Relaxed structures: Pnma SrHfO3(101) on P42/nmc HfO2(001)

1 cell of SrHfO3(101) on 5 of HfO2(001), with [10-1] along [120]; the film is strained by −2.2% and −2.3% in the plane and +1.6% along its normal. The learned potential PET-MAD placed the film on the substrate, for up to three pairs of terminations. DFT then relaxed up to 6 Å on each side of the interface, with the rest of the substrate held and the rest of the film rigid, and the same atoms of each slab alone.

The interface (55 Hf, 130 O and 20 Sr atoms), relaxed in r2SCAN+rVV10:
205
Lattice="3.5642 7.1284 0 -7.1284 3.5642 0 0 0 51.84" pbc="T T F"
O -5.373 3.572 6.817
O -1.809 3.572 6.817
O 1.755 3.572 6.817
O -1.809 7.136 6.817
O 1.755 7.136 6.817
Hf -1.805 1.789 7.761
Hf -5.369 5.354 7.761
Hf -1.805 5.354 7.761
Hf 1.76 5.354 7.761
Hf -1.805 8.918 7.761
O -0.022 1.791 8.694
O -3.586 5.355 8.694
O -0.022 5.355 8.694
O -3.586 8.92 8.694
O -0.022 8.92 8.694
O -5.367 3.571 9.426
O -1.803 3.571 9.426
O 1.761 3.571 9.426
O -1.803 7.135 9.426
O 1.761 7.135 9.426
Hf -3.588 3.565 10.399
Hf -0.024 3.565 10.399
Hf -3.588 7.129 10.399
Hf -0.024 7.129 10.399
Hf 3.541 7.129 10.399
O -0.004 1.783 11.398
O -3.569 5.347 11.398
O -0.004 5.347 11.398
O -3.569 8.911 11.398
O -0.004 8.911 11.398
O -5.345 3.564 11.995
O -1.78 3.564 11.995
O -5.345 7.129 11.995
O -1.78 7.129 11.995
O 1.784 7.129 11.995
Hf -1.782 1.782 13.009
Hf -5.346 5.346 13.009
Hf -1.782 5.346 13.009
Hf 1.782 5.346 13.009
Hf -1.782 8.911 13.009
O -3.564 1.782 14.047
O 0 1.782 14.047
O -3.564 5.346 14.047
O 0 5.346 14.047
O -3.564 8.911 14.047
O -5.346 3.564 14.547
O -1.782 3.564 14.547
O 1.782 3.564 14.547
O -1.782 7.128 14.547
O 1.782 7.128 14.547
Hf 0 0 15.585
Hf -3.564 3.564 15.585
Hf 0 3.564 15.585
Hf -3.564 7.128 15.585
Hf 0 7.128 15.585
O -3.564 1.782 16.623
O 0 1.782 16.623
O -3.564 5.346 16.623
O 0 5.346 16.623
O -3.564 8.911 16.623
O -5.346 3.564 17.123
O -1.782 3.564 17.123
O 1.782 3.564 17.123
O -1.782 7.128 17.123
O 1.782 7.128 17.123
Hf -1.782 1.782 18.161
Hf -5.346 5.346 18.161
Hf -1.782 5.346 18.161
Hf 1.782 5.346 18.161
Hf -1.782 8.911 18.161
O -3.562 5.143 19.112
O 0 1.777 19.213
O 0.015 5.255 19.181
O -0.008 8.878 19.151
O -3.575 8.899 19.256
O 1.769 7.108 19.63
O -1.807 7.075 19.732
O -5.384 3.529 19.782
O -1.761 3.483 19.774
O -5.279 7.065 19.807
Hf -0.077 0.043 20.733
Hf 0.011 3.533 20.743
Hf -3.589 3.598 20.732
Hf 0.03 7.169 20.72
Hf -3.507 7.364 20.88
O -0.133 8.925 21.643
O 0.007 5.331 21.732
O -3.454 5.433 21.681
O 0.242 1.756 21.828
O -3.33 9.125 21.916
O 1.723 7.231 22.14
O -1.659 3.435 22.421
O -1.82 7.195 22.394
O -5.087 7.338 22.474
O -5.004 3.679 22.559
Hf -1.721 5.329 23.13
Hf -5.04 5.501 23.293
Hf -1.511 8.987 23.334
Hf -1.4 1.623 23.47
Hf 1.555 5.497 23.572
O -0.232 5.777 24.285
O 0.298 8.735 24.301
O 0.456 2.246 24.374
O -3.317 5.212 24.372
O 2.649 7.004 24.383
O -2.269 9.07 25.188
O 1.964 4.633 25.419
O -0.931 3.752 26.317
Hf -0.63 8.259 26.341
Hf 0.921 2.943 26.393
Hf -2.673 4.809 26.438
Hf 2.901 6.455 26.365
O -1.751 6.611 26.597
O 1.115 7.277 26.747
O 0.21 1.047 26.808
O -3.606 3.009 26.767
O -4.427 5.721 26.898
Sr -1.679 2.147 28.317
O -4.061 9.541 28.335
O 0.881 3.4 28.417
Sr -0.013 5.682 28.379
O -1.008 8.334 28.427
Sr -5.217 3.791 28.492
O -2.324 4.759 28.503
Sr -3.402 7.206 28.599
O -0.182 1.308 30.175
O -4.468 5.335 30.249
O 0.874 7.019 30.259
O -3.015 2.737 30.365
Hf 1.017 2.949 30.488
Hf -2.546 4.697 30.542
Hf 2.832 6.481 30.483
Hf -0.736 8.305 30.496
O -1.944 6.663 30.71
O -2.327 9.563 30.709
O -0.604 4.122 30.84
O -4.852 8.11 30.757
Sr -1.603 2.118 32.445
Sr 0.195 5.717 32.5
O 1.154 2.616 32.573
O -2.859 4.629 32.574
O 2.695 6.817 32.572
Sr -3.476 7.28 32.646
O -0.421 8.365 32.573
Sr -5.242 3.752 32.7
O -2.668 8.897 34.328
O 1.586 4.878 34.404
O -1.306 6.323 34.411
O -0.936 3.451 34.451
Hf 1.031 2.928 34.646
Hf -2.534 4.71 34.646
Hf 2.812 6.493 34.646
Hf -0.752 8.275 34.646
O -4.129 5.971 34.842
O 0.477 0.977 34.888
O -3.759 3.095 34.885
O 1.165 7.652 34.966
Sr -1.593 2.142 36.646
Sr 0.174 5.671 36.591
O 0.907 3.242 36.719
O -2.209 4.79 36.72
O 2.93 6.169 36.72
O -1.082 8.183 36.72
Sr -5.263 3.705 36.793
Sr -3.466 7.305 36.846
O -4.455 5.322 38.475
O -0.201 1.303 38.55
O -3.094 2.748 38.558
O 0.84 7.004 38.598
Hf 1.024 2.918 38.792
Hf -2.539 4.699 38.792
Hf 2.807 6.481 38.792
Hf -0.757 8.263 38.793
O 2.254 4.53 39.035
O -1.983 6.648 39.032
O -2.353 9.525 38.989
O -0.623 4.077 39.112
Sr -1.62 2.084 40.746
Sr 0.18 5.686 40.791
O 1.149 2.631 40.856
O -2.84 4.625 40.857
O 2.679 6.756 40.864
Sr -3.478 7.279 40.914
O -0.46 8.325 40.865
Sr -5.238 3.759 40.958
O -2.725 8.783 42.716
O -0.976 3.37 42.765
O 1.501 4.903 42.791
O -1.235 6.271 42.789
Hf 1.029 2.91 42.974
Hf -2.548 4.699 42.973
Hf 2.794 6.493 42.977
Hf -0.743 8.262 42.979
O -3.864 3.129 43.094
O -6.565 4.479 43.086
O -4.1 6.033 43.095
O 1.216 7.756 43.249
Sr 0.134 5.603 44.84
Sr -1.548 2.229 44.907
Sr -3.397 7.445 44.935
O 0.84 3.091 45.009
Sr -5.303 3.638 44.962
O -2.282 4.658 45.009
O 2.97 6.246 45.02
O -1.044 8.243 45.021

The strained slab of Pnma SrHfO3(101) alone (20 Hf, 60 O and 20 Sr atoms), relaxed in r2SCAN+rVV10:
100
Lattice="3.5642 7.1284 0 -7.1284 3.5642 0 0 0 33.6" pbc="T T F"
O -2.545 9.117 7.235
O -0.86 3.575 7.471
O 1.755 4.812 7.524
O -1.441 6.41 7.526
Hf 1.031 2.977 7.796
Hf -2.474 4.729 7.796
Hf 2.881 6.453 7.754
Hf -0.802 8.295 7.754
O 1.116 7.528 7.9
O 0.285 1.091 8.033
O -3.536 3.001 8.032
O -4.241 5.724 7.987
Sr -1.605 2.086 9.542
Sr 0.207 5.71 9.519
Sr -5.215 3.776 9.702
O 2.99 6.156 9.725
O -1.105 8.206 9.725
O 0.915 3.298 9.753
O -2.149 4.827 9.753
Sr -3.467 7.271 9.824
O -4.436 5.336 11.468
O -0.203 1.332 11.557
O -3.049 2.755 11.561
O 0.857 7.01 11.575
Hf 1.036 2.932 11.82
Hf -2.513 4.707 11.82
Hf 2.838 6.504 11.809
Hf -0.735 8.29 11.808
O -1.974 6.676 12.038
O -4.841 8.109 12.042
O -2.318 9.569 12.001
O -0.598 4.1 12.168
Sr -1.59 2.116 13.744
Sr 0.208 5.715 13.799
O 1.167 2.614 13.873
O -2.845 4.628 13.873
O 2.708 6.815 13.872
Sr -3.463 7.279 13.946
O -0.408 8.364 13.872
Sr -5.229 3.75 13.999
O -2.655 8.896 15.628
O 1.6 4.876 15.703
O -1.293 6.322 15.711
O -0.923 3.449 15.751
Hf 1.044 2.926 15.945
Hf -2.521 4.708 15.945
Hf 2.825 6.491 15.945
Hf -0.738 8.273 15.945
O -4.116 5.97 16.142
O -3.746 3.093 16.184
O -6.638 4.539 16.188
O 1.178 7.651 16.265
Sr -1.58 2.14 17.946
Sr 0.187 5.67 17.891
O 0.92 3.24 18.018
O -2.196 4.789 18.019
O 2.943 6.167 18.02
O -1.069 8.181 18.02
Sr -5.25 3.704 18.093
Sr -3.452 7.303 18.146
O -0.188 1.301 19.85
O -4.442 5.32 19.774
O -3.08 2.746 19.857
O 0.853 7.002 19.897
Hf 1.038 2.916 20.092
Hf -2.526 4.698 20.092
Hf 2.821 6.479 20.092
Hf -0.744 8.262 20.092
O -1.969 6.647 20.331
O -4.861 8.093 20.334
O -2.34 9.523 20.288
O -0.609 4.076 20.412
Sr -1.607 2.082 22.046
Sr 0.193 5.684 22.09
O 1.162 2.63 22.156
O -2.827 4.624 22.157
O 2.693 6.754 22.163
Sr -3.464 7.277 22.213
O -0.447 8.324 22.164
Sr -5.225 3.757 22.258
O -2.712 8.781 24.016
O -0.963 3.368 24.065
O 1.514 4.902 24.09
O -1.222 6.27 24.088
Hf 1.042 2.908 24.274
Hf -2.535 4.697 24.273
Hf 2.807 6.491 24.277
Hf -0.73 8.26 24.278
O -3.851 3.127 24.394
O -6.552 4.478 24.386
O -4.087 6.032 24.395
O 1.23 7.754 24.549
Sr 0.147 5.601 26.139
Sr -1.535 2.228 26.206
Sr -3.384 7.443 26.234
O 0.853 3.089 26.308
Sr -5.29 3.636 26.261
O -2.269 4.656 26.308
O 2.983 6.244 26.32
O -1.031 8.241 26.32

The interface (55 Hf, 130 O and 20 Sr atoms), relaxed in r2SCAN+rVV10:
205
Lattice="3.5642 7.1284 0 -7.1284 3.5642 0 0 0 51.84" pbc="T T F"
O -5.373 3.572 6.585
O -1.809 3.572 6.585
O 1.755 3.572 6.585
O -1.809 7.136 6.585
O 1.755 7.136 6.585
Hf -1.805 1.789 7.53
Hf -5.369 5.354 7.53
Hf -1.805 5.354 7.53
Hf 1.76 5.354 7.53
Hf -1.805 8.918 7.53
O -0.022 1.791 8.463
O -3.586 5.355 8.463
O -0.022 5.355 8.463
O -3.586 8.92 8.463
O -0.022 8.92 8.463
O -5.367 3.571 9.195
O -1.803 3.571 9.195
O 1.761 3.571 9.195
O -1.803 7.135 9.195
O 1.761 7.135 9.195
Hf -3.588 3.565 10.168
Hf -0.024 3.565 10.168
Hf -3.588 7.129 10.168
Hf -0.024 7.129 10.168
Hf 3.541 7.129 10.168
O -0.004 1.783 11.166
O -3.569 5.347 11.166
O -0.004 5.347 11.166
O -3.569 8.911 11.166
O -0.004 8.911 11.166
O -5.345 3.564 11.764
O -1.78 3.564 11.764
O -5.345 7.129 11.764
O -1.78 7.129 11.764
O 1.784 7.129 11.764
Hf -1.782 1.782 12.778
Hf -5.346 5.346 12.778
Hf -1.782 5.346 12.778
Hf 1.782 5.346 12.778
Hf -1.782 8.911 12.778
O -3.564 1.782 13.816
O 0 1.782 13.816
O -3.564 5.346 13.816
O 0 5.346 13.816
O -3.564 8.911 13.816
O -5.346 3.564 14.316
O -1.782 3.564 14.316
O 1.782 3.564 14.316
O -1.782 7.128 14.316
O 1.782 7.128 14.316
Hf 0 0 15.354
Hf -3.564 3.564 15.354
Hf 0 3.564 15.354
Hf -3.564 7.128 15.354
Hf 0 7.128 15.354
O -3.564 1.782 16.392
O 0 1.782 16.392
O -3.564 5.346 16.392
O 0 5.346 16.392
O -3.564 8.911 16.392
O -5.346 3.564 16.892
O -1.782 3.564 16.892
O 1.782 3.564 16.892
O -1.782 7.128 16.892
O 1.782 7.128 16.892
Hf -1.782 1.782 17.93
Hf -5.346 5.346 17.93
Hf -1.782 5.346 17.93
Hf 1.782 5.346 17.93
Hf -1.782 8.911 17.93
O -3.567 1.958 18.892
O -3.573 5.384 18.913
O 0.025 5.393 18.943
O -0.006 1.845 18.953
O -3.571 8.906 18.954
O -1.789 3.64 19.462
O -1.719 7.154 19.454
O -5.412 3.636 19.621
O 1.778 7.178 19.621
O 1.77 3.584 19.691
Hf -0.084 3.477 20.511
Hf -3.549 3.617 20.492
Hf -3.464 7.153 20.478
Hf -0.013 6.946 20.608
Hf 3.552 7.13 20.657
O -3.595 5.415 21.425
O -0.143 8.887 21.432
O -0.221 5.184 21.485
O -0.281 1.785 21.591
O -3.53 8.884 21.556
O -2.055 3.528 22.121
O -1.792 7.094 22.085
O 1.546 6.896 22.426
O -5.57 3.74 22.51
Hf -2.059 1.706 22.982
Hf -1.96 5.315 23.019
Hf -1.827 8.925 22.975
O 1.57 3.567 23.241
Hf -5.701 5.313 23.927
Hf 1.776 5.391 23.931
O -3.62 5.329 24.102
O -0.153 8.913 24.146
O -0.328 5.32 24.156
O -0.673 1.554 24.343
O -3.236 8.832 24.321
O -5.739 5.337 25.977
O 1.839 5.554 25.961
Sr -5.235 2.619 26.241
Sr -3.453 6.21 26.337
Sr 1.358 8.096 26.329
O -2.832 3.763 26.408
Sr -0.385 4.502 26.428
O -1.033 7.087 26.424
O -3.364 10.567 27.887
O -1.141 2.385 28.066
Hf 0.786 1.802 28.222
O -3.054 7.771 28.211
O -4.09 2.045 28.305
O 1.271 3.801 28.301
Hf 2.48 5.451 28.254
Hf -2.797 3.596 28.388
Hf -1.054 7.205 28.401
O -4.429 4.827 28.635
O -1.6 5.252 28.644
O 0.93 6.72 28.559
O 0.496 1.749 30.333
Sr -5.486 2.803 30.3
Sr -3.65 6.404 30.348
O -4.356 9.072 30.336
O -2.627 3.296 30.463
Sr -0.15 4.382 30.462
O -1.21 7.537 30.472
Sr 1.613 8.025 30.538
O -2.257 5.571 32.236
O 0.618 6.027 32.161
O -5.149 7.017 32.244
O -4.779 4.144 32.284
Hf 0.751 1.839 32.479
Hf -2.812 3.622 32.478
Hf 2.534 5.404 32.478
Hf -1.031 7.187 32.478
O -0.844 3.101 32.675
O 3.09 7.353 32.717
O 0.199 8.799 32.721
O -2.678 8.346 32.798
Sr -3.669 6.365 34.424
Sr -5.436 2.836 34.479
O -2.936 3.936 34.551
O 2.203 5.312 34.553
O -6.052 5.484 34.552
O -0.913 6.863 34.553
Sr 1.586 7.963 34.626
Sr -0.18 4.434 34.679
O -1.17 2.452 36.307
O -3.003 7.698 36.43
O -0.48 9.125 36.383
O -3.372 10.57 36.391
Hf 0.746 1.829 36.625
Hf -2.819 3.611 36.625
Hf 2.528 5.393 36.625
Hf -1.036 7.175 36.625
O 0.933 6.654 36.821
O 1.303 3.778 36.864
O -4.466 4.771 36.945
O -1.589 5.224 36.867
Sr -5.457 2.79 38.571
Sr -3.659 6.389 38.625
O 0.416 1.737 38.699
O -2.7 3.288 38.699
O -1.159 7.489 38.698
O -4.275 9.037 38.699
Sr -0.201 4.388 38.772
Sr 1.596 7.988 38.826
O -2.267 5.55 40.53
O 0.607 6.005 40.454
O -5.16 6.995 40.537
O -4.79 4.123 40.577
Hf 0.739 1.813 40.767
Hf -2.828 3.596 40.767
Hf 2.524 5.393 40.76
Hf -1.034 7.173 40.759
O -0.845 3.103 40.983
O 3.056 7.348 41.012
O 0.213 8.77 41.013
O -2.682 8.338 41.105
O -2.967 3.938 42.842
O 2.188 5.263 42.826
O -6.032 5.466 42.844
Sr -3.661 6.383 42.763
O -0.934 6.822 42.824
Sr -5.475 2.759 42.885
Sr -0.196 4.403 43.039
Sr 1.61 8.015 43.029
O -2.899 7.9 44.634
O -0.303 9.027 44.565
O -3.552 10.651 44.578
O -1.12 2.548 44.654
Hf 0.807 1.821 44.819
Hf -2.861 3.655 44.816
Hf 2.48 5.371 44.791
Hf -1.026 7.124 44.788
O 1.397 3.72 45.061
O -1.69 5.264 45.053
O 0.885 6.56 45.068
O -4.54 4.619 45.279

The strained slab of Pnma SrHfO3(101) alone (20 Hf, 60 O and 20 Sr atoms), relaxed in r2SCAN+rVV10:
100
Lattice="3.5642 7.1284 0 -7.1284 3.5642 0 0 0 33.6" pbc="T T F"
Sr -5.415 2.893 7.342
O -2.968 3.847 7.28
O -6.114 5.415 7.28
O 2.285 5.441 7.296
O -0.864 7.008 7.297
Sr -3.745 6.225 7.38
Sr 1.533 7.875 7.415
Sr -0.159 4.492 7.475
O -1.231 2.342 9.076
O -3.042 7.632 9.218
O -0.575 9.184 9.21
O -3.28 10.537 9.215
Hf 0.729 1.837 9.328
Hf -2.812 3.607 9.328
Hf 2.535 5.401 9.337
Hf -1.044 7.19 9.338
O 1.222 3.828 9.507
O -1.516 5.197 9.511
O 0.961 6.726 9.538
O -4.414 4.888 9.569
Sr -5.465 2.785 11.347
O 0.458 1.774 11.436
O -2.701 3.348 11.436
Sr -3.667 6.382 11.397
O -1.158 7.471 11.441
O -4.303 9.038 11.441
Sr -0.192 4.419 11.518
Sr 1.608 8.018 11.56
O 0.612 6.027 13.196
O -4.785 4.145 13.319
O -2.262 5.572 13.272
O -5.155 7.017 13.279
Hf 0.746 1.84 13.514
Hf -2.818 3.622 13.514
Hf 2.528 5.405 13.514
Hf -1.037 7.187 13.514
O -0.85 3.101 13.71
O 3.085 7.354 13.753
O -2.684 8.347 13.834
O 0.193 8.799 13.756
Sr -5.441 2.836 15.514
Sr -3.675 6.365 15.459
O -2.942 3.936 15.587
O 2.198 5.313 15.588
O -6.058 5.484 15.588
O -0.918 6.863 15.588
Sr -0.186 4.435 15.714
Sr 1.581 7.964 15.661
O -1.176 2.452 17.343
O -0.486 9.125 17.418
O -3.378 10.571 17.426
O -3.008 7.698 17.466
Hf 0.741 1.829 17.66
Hf -2.824 3.612 17.66
Hf 2.522 5.393 17.661
Hf -1.041 7.175 17.66
O 1.297 3.778 17.899
O -1.595 5.224 17.903
O 0.927 6.655 17.857
O -4.471 4.771 17.98
Sr -5.463 2.79 19.606
O 0.41 1.738 19.735
O -2.706 3.288 19.735
Sr -3.665 6.389 19.661
O -1.165 7.49 19.733
O -4.281 9.038 19.734
Sr -0.207 4.388 19.808
Sr 1.591 7.988 19.861
O 0.601 6.005 21.49
O -4.796 4.123 21.612
O -2.273 5.55 21.565
O -5.165 6.996 21.573
Hf 0.733 1.814 21.803
Hf -2.834 3.597 21.802
Hf 2.518 5.394 21.795
Hf -1.04 7.173 21.794
O -0.85 3.103 22.018
O 3.051 7.348 22.047
O 0.207 8.771 22.048
O -2.688 8.339 22.141
Sr -3.667 6.384 23.798
Sr -5.481 2.76 23.92
O -2.973 3.939 23.878
O 2.182 5.264 23.861
O -6.037 5.467 23.88
O -0.94 6.822 23.859
Sr -0.202 4.404 24.075
Sr 1.605 8.016 24.065
O -0.309 9.028 25.6
O -3.557 10.651 25.613
O -1.125 2.548 25.69
O -2.905 7.901 25.669
Hf 2.474 5.371 25.826
Hf -1.031 7.125 25.824
Hf 0.801 1.822 25.854
Hf -2.867 3.656 25.852
O 1.392 3.721 26.096
O -1.696 5.265 26.088
O 0.879 6.561 26.104
O -4.545 4.62 26.314
